Relaxed crystal structures

TiRh5As (P4/mmm), relaxed in r2SCAN:
{"group": "P4/mmm", "cell": {"a": 3.906, "c": 6.711}, "sites": [["Rh", "1a", 0, 0, 0], ["Rh", "4i", 0, 0.5, 0.2774], ["Ti", "1c", 0.5, 0.5, 0], ["As", "1b", 0, 0, 0.5]]}

Ti3Ru4As (P4/mmm), relaxed in r2SCAN:
{"group": "P4/mmm", "cell": {"a": 4.313, "c": 6.077}, "sites": [["Ti", "1a", 0, 0, 0], ["Ru", "4i", 0, 0.5, 0.2527], ["Ti", "1c", 0.5, 0.5, 0], ["Ti", "1d", 0.5, 0.5, 0.5], ["As", "1b", 0, 0, 0.5]]}

Ti2Ru4GaAs (P4/mmm), relaxed in r2SCAN:
{"group": "P4/mmm", "cell": {"a": 4.275, "c": 6.039}, "sites": [["Ti", "1a", 0, 0, 0], ["Ru", "4i", 0, 0.5, 0.2521], ["Ga", "1c", 0.5, 0.5, 0], ["Ti", "1d", 0.5, 0.5, 0.5], ["As", "1b", 0, 0, 0.5]]}

Ti2Os4GaAs (P4/mmm), relaxed in r2SCAN:
{"group": "P4/mmm", "cell": {"a": 4.309, "c": 6.088}, "sites": [["Ti", "1a", 0, 0, 0], ["Os", "4i", 0, 0.5, 0.2516], ["Ga", "1c", 0.5, 0.5, 0], ["Ti", "1d", 0.5, 0.5, 0.5], ["As", "1b", 0, 0, 0.5]]}

Ti2Os4GeAs (P4/mmm), relaxed in r2SCAN:
{"group": "P4/mmm", "cell": {"a": 4.322, "c": 6.136}, "sites": [["Ti", "1a", 0, 0, 0], ["Os", "4i", 0, 0.5, 0.25], ["Ge", "1c", 0.5, 0.5, 0], ["Ti", "1d", 0.5, 0.5, 0.5], ["As", "1b", 0, 0, 0.5]]}

V2Ru4BeAs (P4/mmm), relaxed in r2SCAN:
{"group": "P4/mmm", "cell": {"a": 4.169, "c": 5.875}, "sites": [["V", "1a", 0, 0, 0], ["Ru", "4i", 0, 0.5, 0.2433], ["Be", "1c", 0.5, 0.5, 0], ["V", "1d", 0.5, 0.5, 0.5], ["As", "1b", 0, 0, 0.5]]}

LiV2Ru4As (P4/mmm), relaxed in r2SCAN:
{"group": "P4/mmm", "cell": {"a": 4.195, "c": 5.886}, "sites": [["V", "1a", 0, 0, 0], ["Ru", "4i", 0, 0.5, 0.2474], ["Li", "1c", 0.5, 0.5, 0], ["V", "1d", 0.5, 0.5, 0.5], ["As", "1b", 0, 0, 0.5]]}

Ta2Ru4BeAs (P4/mmm), relaxed in r2SCAN:
{"group": "P4/mmm", "cell": {"a": 4.267, "c": 6.224}, "sites": [["Ta", "1a", 0, 0, 0], ["Ru", "4i", 0, 0.5, 0.2443], ["Be", "1c", 0.5, 0.5, 0], ["Ta", "1d", 0.5, 0.5, 0.5], ["As", "1b", 0, 0, 0.5]]}

Hf2Ru4BeAs (P4/mmm), relaxed in r2SCAN:
{"group": "P4/mmm", "cell": {"a": 4.366, "c": 6.131}, "sites": [["Hf", "1a", 0, 0, 0], ["Ru", "4i", 0, 0.5, 0.2491], ["Be", "1c", 0.5, 0.5, 0], ["Hf", "1d", 0.5, 0.5, 0.5], ["As", "1b", 0, 0, 0.5]]}

V2Ru4GaAs (P4/mmm), relaxed in r2SCAN:
{"group": "P4/mmm", "cell": {"a": 4.237, "c": 5.993}, "sites": [["V", "1a", 0, 0, 0], ["Ru", "4i", 0, 0.5, 0.2531], ["Ga", "1c", 0.5, 0.5, 0], ["V", "1d", 0.5, 0.5, 0.5], ["As", "1b", 0, 0, 0.5]]}

V2Ru4SiAs (P4/mmm), relaxed in r2SCAN:
{"group": "P4/mmm", "cell": {"a": 4.213, "c": 5.961}, "sites": [["V", "1a", 0, 0, 0], ["Ru", "4i", 0, 0.5, 0.245], ["Si", "1c", 0.5, 0.5, 0], ["V", "1d", 0.5, 0.5, 0.5], ["As", "1b", 0, 0, 0.5]]}
